Relaxed crystal structures

K3HS2O8 (C2/c), relaxed in r2SCAN:
{"group": "C2/c", "cell": {"a": 14.62, "b": 5.677, "c": 9.74, "beta": 103.09}, "sites": [["K", "4e", 0, 0.2488, 0.25], ["K", "8f", 0.1928, 0.2701, 0.6521], ["H", "4a", 0, 0, 0], ["S", "8f", 0.1162, 0.2247, 0.9629], ["O", "8f", 0.0094, 0.1818, 0.94], ["O", "8f", 0.1288, 0.4448, 0.8915], ["O", "8f", 0.1532, 0.2386, 0.1163], ["O", "8f", 0.1547, 0.0206, 0.9022]]}

KHSO4 (Pna21), relaxed in r2SCAN:
{"group": "Pna2_1", "cell": {"a": 7.077, "b": 7.311, "c": 7.204}, "sites": [["K", "4a", 0.1493, 0.112, 0.25], ["S", "4a", 0.1982, 0.5982, 0.3052], ["O", "4a", 1.0227, 0.5437, 0.2113], ["O", "4a", 0.2889, 0.4431, 0.3957], ["O", "4a", 0.3361, 0.6549, 0.1416], ["O", "4a", 0.1767, 0.7581, 0.4233], ["H", "4a", 0.4013, 0.7743, 0.1693]]}

KHSO4 (P212121), relaxed in r2SCAN:
{"group": "P2_12_12_1", "cell": {"a": 7.39, "b": 7.074, "c": 7.307}, "sites": [["K", "4a", 0.0945, 0.0874, 0.627], ["S", "4a", -0.0316, 0.0669, 0.0901], ["O", "4a", 0.2035, 0.4649, 0.3242], ["O", "4a", 1.0847, 0.1187, 0.245], ["O", "4a", 0.0568, -0.0714, -0.0284], ["O", "4a", 0.8937, 0.2275, -0.006], ["H", "4a", 0.1652, 0.3408, 0.2721]]}

KHSO4 (P21), relaxed in r2SCAN:
{"group": "P2_1", "cell": {"a": 8.171, "b": 6.181, "c": 4.483, "beta": 121.29}, "sites": [["K", "2a", 0.2125, 0.25, -0.0525], ["S", "2a", 0.2763, 0.737, 0.5379], ["O", "2a", 0.4172, 0.8295, 0.4263], ["O", "2a", 0.4033, 0.6532, 0.8944], ["O", "2a", 0.1629, 0.9204, 0.5293], ["O", "2a", 0.1631, 0.5668, 0.294], ["H", "2a", 0.4028, 0.7547, 0.2131]]}

KHSO4 (P41), relaxed in r2SCAN:
{"group": "P4_1", "cell": {"a": 5.385, "c": 14.98}, "sites": [["K", "4a", 0.4659, 0.806, 0.5], ["S", "4a", 0.033, 0.6407, 0.0009], ["O", "4a", 0.2592, 0.7691, 0.049], ["O", "4a", -0.1043, 0.5065, 0.0691], ["O", "4a", 0.1462, 0.4842, 0.9332], ["O", "4a", -0.1155, 0.8418, 0.9607], ["H", "4a", 0.2127, -0.1847, 0.1126]]}

KHSO4 (P1), relaxed in r2SCAN:
{"group": "P1", "cell": {"a": 4.406, "b": 5.251, "c": 5.106, "alpha": 106.2, "beta": 116.26, "gamma": 65.64}, "sites": [["K", "1a", 0, 0, 0], ["S", "1a", 0.5506, 0.487, 0.5106], ["O", "1a", 0.6441, 0.5394, 0.2674], ["O", "1a", 0.8416, 0.5116, 0.7895], ["O", "1a", 0.2049, 0.7096, 0.4954], ["O", "1a", 0.519, 0.2081, 0.4188], ["H", "1a", 0.8565, 0.6063, 0.3592]]}

KHSO4 (P212121), relaxed in r2SCAN:
{"group": "P2_12_12_1", "cell": {"a": 11.185, "b": 5.009, "c": 7.112}, "sites": [["K", "4a", 0.1369, 0.2421, 0.0569], ["S", "4a", 0.103, 0.2738, 0.5303], ["O", "4a", 1.0115, 0.1757, 0.4023], ["O", "4a", 0.2099, 0.3687, 0.4371], ["O", "4a", 0.1505, 0.0236, 0.6482], ["O", "4a", 0.0546, 0.4619, 0.6688], ["H", "4a", 0.0812, -0.0598, 0.712]]}

KHSO4 (P212121), relaxed in r2SCAN:
{"group": "P2_12_12_1", "cell": {"a": 8.173, "b": 6.902, "c": 7.314}, "sites": [["K", "4a", 0.1486, 0.35, 0.4026], ["S", "4a", 0.0196, 0.351, 0.9159], ["O", "4a", 0.8526, 0.3214, 0.8503], ["O", "4a", 0.1398, 0.3628, 0.7706], ["O", "4a", 0.0572, 0.1559, 0.0245], ["O", "4a", 0.0336, 0.5079, 0.0486], ["H", "4a", 0.1768, 0.153, 0.0543]]}

K3(H2SO4)(HSO4)3 (P1), relaxed in r2SCAN:
{"group": "P1", "cell": {"a": 7.092, "b": 7.332, "c": 7.3, "alpha": 92.91, "beta": 92.46, "gamma": 92.01}, "sites": [["K", "1a", 0.851, 0.888, 0.75], ["K", "1a", 0.6343, 0.3544, 0.195], ["K", "1a", 0.349, 0.6083, 0.7396], ["S", "1a", 0.22, 0.6229, 0.2863], ["S", "1a", 0.8063, 0.3963, 0.7617], ["S", "1a", 0.7482, 0.8844, 0.2704], ["S", "1a", 0.3178, 0.0974, 0.7728], ["O", "1a", 0.0431, 0.5509, 0.1726], ["O", "1a", 0.9836, 0.452, 0.6801], ["O", "1a", 0.5763, 0.9743, 0.2141], ["O", "1a", 0.4856, 0.0368, 0.6776], ["O", "1a", 0.3063, 0.4694, 0.3646], ["O", "1a", 0.7171, 0.5516, 0.8511], ["O", "1a", 0.8675, 0.0462, 0.3791], ["O", "1a", 0.2246, 0.9461, 0.8576], ["O", "1a", 0.3471, 0.6935, 0.1332], ["O", "1a", 0.6697, 0.3303, 0.5922], ["O", "1a", 0.86, 0.8299, 0.1135], ["O", "1a", 0.1775, 0.1527, 0.6101], ["O", "1a", 0.1785, 0.7742, 0.4096], ["O", "1a", 0.8247, 0.2422, 0.8776], ["O", "1a", 0.7189, 0.7385, 0.3935], ["O", "1a", 0.3546, 0.2618, 0.8901], ["H", "1a", 0.4159, 0.8135, 0.1703], ["H", "1a", 0.5984, 0.2141, 0.6223], ["H", "1a", 0.9639, 0.6614, 0.1391], ["H", "1a", 0.1104, 0.2664, 0.6431], ["H", "1a", 1.0007, 0.0162, 0.3924]]}
